Relaxed structures: I-42m Cu2CdSnTe4(001) on R3m GeTe(11-20)

2 cells of Cu2CdSnTe4(001) on 3 of GeTe(11-20), with [010] along [2-201]; the film is strained by +4.9% and −4.0% in the plane and −0.4% along its normal. The learned potential PET-MAD placed the film on the substrate, for up to three pairs of terminations. DFT then relaxed up to 6 Å on each side of the interface, with the rest of the substrate held and the rest of the film rigid, and the same atoms of each slab alone.

The interface (8 Cd, 16 Cu, 33 Ge, 8 Sn and 65 Te atoms), relaxed in r2SCAN+rVV10:
130
Lattice="0.281 6.0019 0 -12.9585 0 0 0 0 60.48" pbc="T T F"
Te -8.854 2.761 7.269
Te -4.534 2.761 7.269
Te -0.215 2.761 7.269
Ge -8.939 0.068 7.538
Ge -4.619 0.068 7.538
Ge -0.3 0.068 7.538
Ge -10.879 2.937 9.149
Ge -6.559 2.937 9.149
Ge -2.24 2.937 9.149
Te -10.875 5.783 9.342
Te -6.555 5.783 9.342
Te -2.236 5.783 9.342
Te -8.817 2.795 11.536
Te -4.497 2.795 11.536
Te -0.178 2.795 11.536
Ge -8.726 0.078 11.614
Ge -4.406 0.078 11.614
Ge -0.087 0.078 11.614
Ge -10.677 2.988 13.599
Ge -6.358 2.988 13.599
Ge -2.038 2.988 13.599
Te -10.825 5.795 13.599
Te -6.506 5.795 13.599
Te -2.186 5.795 13.599
Te -8.806 2.794 15.687
Te -4.487 2.794 15.687
Te -0.167 2.794 15.687
Ge -8.377 5.989 15.687
Ge -4.057 5.989 15.687
Ge 0.262 5.989 15.687
Ge -10.677 2.988 17.776
Ge -6.358 2.988 17.776
Ge -2.038 2.988 17.776
Te -10.825 5.795 17.776
Te -6.506 5.795 17.776
Te -2.186 5.795 17.776
Te -8.806 2.794 19.864
Te -4.487 2.794 19.864
Te -0.167 2.794 19.864
Ge -8.377 5.989 19.864
Ge -4.057 5.989 19.864
Ge 0.262 5.989 19.864
Ge -10.677 2.988 21.952
Ge -6.358 2.988 21.952
Ge -2.038 2.988 21.952
Te -10.825 5.795 21.952
Te -6.506 5.795 21.952
Te -2.186 5.795 21.952
Ge -0.093 0.065 23.944
Ge -8.707 0.035 23.964
Ge -4.388 0.051 23.985
Te -8.814 2.788 24.027
Te -4.501 2.775 24.023
Te -0.201 2.786 24.035
Ge -10.829 2.981 26.157
Te -6.556 5.724 26.178
Ge -6.484 2.873 26.286
Ge -2.294 2.973 26.258
Te -10.892 5.814 26.253
Te -2.27 5.805 26.253
Ge -8.921 0.005 28.035
Ge -4.629 0.022 28.13
Te -8.85 2.683 28.085
Te -0.256 2.891 28.095
Ge -0.291 0.197 28.172
Te -4.539 2.714 28.251
Cu -1.465 3.061 30.38
Cu -8.319 2.901 30.618
Te -3.187 4.671 31.128
Te -6.55 1.271 31.169
Te -9.793 4.747 31.299
Te -0.062 1.251 31.368
Cd -4.884 2.988 32.76
Cd -11.349 2.999 32.921
Sn -1.554 5.935 33.036
Sn -7.974 5.997 33.005
Te -3.382 1.517 34.709
Te -6.44 4.413 34.7
Te -9.818 1.487 34.758
Te 0.006 4.429 34.77
Cu -8.149 2.962 36.019
Cu -1.67 2.962 36.019
Cu -11.249 5.964 35.985
Cu -4.769 5.964 35.985
Te -6.575 1.466 37.385
Te -0.096 1.466 37.385
Te -9.722 4.458 37.385
Te -3.243 4.458 37.385
Sn -11.388 2.961 39.085
Sn -4.909 2.961 39.085
Cd -8.009 5.963 39.089
Cd -1.53 5.963 39.089
Te -9.862 1.468 40.882
Te -3.383 1.468 40.882
Te -6.434 4.456 40.879
Te 0.045 4.456 40.879
Cu -8.149 2.963 42.134
Cu -1.67 2.963 42.134
Cu -11.248 5.963 42.168
Cu -4.769 5.963 42.168
Te -6.623 1.457 43.535
Te -0.144 1.457 43.535
Te -9.675 4.467 43.535
Te -3.195 4.467 43.535
Cd -11.389 2.962 45.239
Cd -4.91 2.962 45.239
Sn -8.008 5.962 45.234
Sn -1.528 5.962 45.234
Te -9.815 1.455 47.028
Te -3.335 1.455 47.028
Te -6.482 4.469 47.031
Te -0.003 4.469 47.031
Cu -8.149 2.962 48.317
Cu -1.67 2.962 48.317
Cu -11.249 5.964 48.284
Cu -4.769 5.964 48.284
Te -6.569 1.464 49.678
Te -0.09 1.464 49.678
Te -9.733 4.458 49.677
Te -3.254 4.458 49.677
Sn -11.386 2.955 51.389
Sn -4.907 2.955 51.389
Cd -8.011 5.955 51.396
Cd -1.532 5.955 51.396
Te -9.726 1.625 53.179
Te -3.247 1.625 53.179
Te -6.534 4.323 53.181
Te -0.054 4.323 53.181
Cu -11.24 5.986 53.195
Cu -4.761 5.986 53.195

The strained slab of I-42m Cu2CdSnTe4(001) alone (8 Cd, 16 Cu, 8 Sn and 32 Te atoms), relaxed in r2SCAN+rVV10:
64
Lattice="0.281 6.0019 0 -12.9585 0 0 0 0 35.84" pbc="T T F"
Cu -8.16 2.975 6.901
Cu -1.681 2.975 6.901
Te -6.499 1.24 6.959
Te -0.02 1.24 6.959
Te -9.816 4.714 6.96
Te -3.337 4.715 6.96
Cd -11.394 2.974 8.615
Cd -4.915 2.974 8.615
Sn -8.014 5.975 8.71
Sn -1.535 5.975 8.71
Te -9.83 1.495 10.471
Te -3.351 1.495 10.471
Te -6.478 4.454 10.471
Te 0.001 4.454 10.471
Cu -8.154 2.974 11.75
Cu -1.675 2.974 11.75
Cu -11.254 5.976 11.716
Cu -4.774 5.976 11.716
Te -6.581 1.479 13.116
Te -0.101 1.479 13.116
Te -9.727 4.471 13.116
Te -3.248 4.471 13.116
Sn -11.393 2.973 14.816
Sn -4.914 2.973 14.816
Cd -8.014 5.976 14.82
Cd -1.535 5.976 14.82
Te -9.867 1.481 16.613
Te -3.388 1.481 16.613
Te -6.439 4.468 16.61
Te 0.04 4.468 16.61
Cu -8.155 2.975 17.865
Cu -1.675 2.975 17.865
Cu -11.253 5.975 17.899
Cu -4.774 5.975 17.899
Te -6.628 1.47 19.265
Te -0.149 1.47 19.265
Te -9.68 4.48 19.265
Te -3.2 4.48 19.265
Cd -11.394 2.975 20.97
Cd -4.915 2.975 20.97
Sn -8.013 5.974 20.965
Sn -1.534 5.974 20.965
Te -9.82 1.467 22.759
Te -3.34 1.467 22.759
Te -6.487 4.482 22.762
Te -0.008 4.482 22.762
Cu -8.154 2.974 24.048
Cu -1.675 2.974 24.048
Cu -11.254 5.976 24.015
Cu -4.774 5.976 24.015
Te -6.574 1.477 25.409
Te -0.095 1.477 25.409
Te -9.739 4.47 25.408
Te -3.259 4.47 25.408
Sn -11.391 2.967 27.12
Sn -4.912 2.967 27.12
Cd -8.016 5.968 27.127
Cd -1.537 5.968 27.127
Te -9.732 1.638 28.91
Te -3.252 1.638 28.91
Te -6.539 4.335 28.912
Te -0.059 4.335 28.912
Cu -11.245 5.999 28.926
Cu -4.766 5.999 28.926
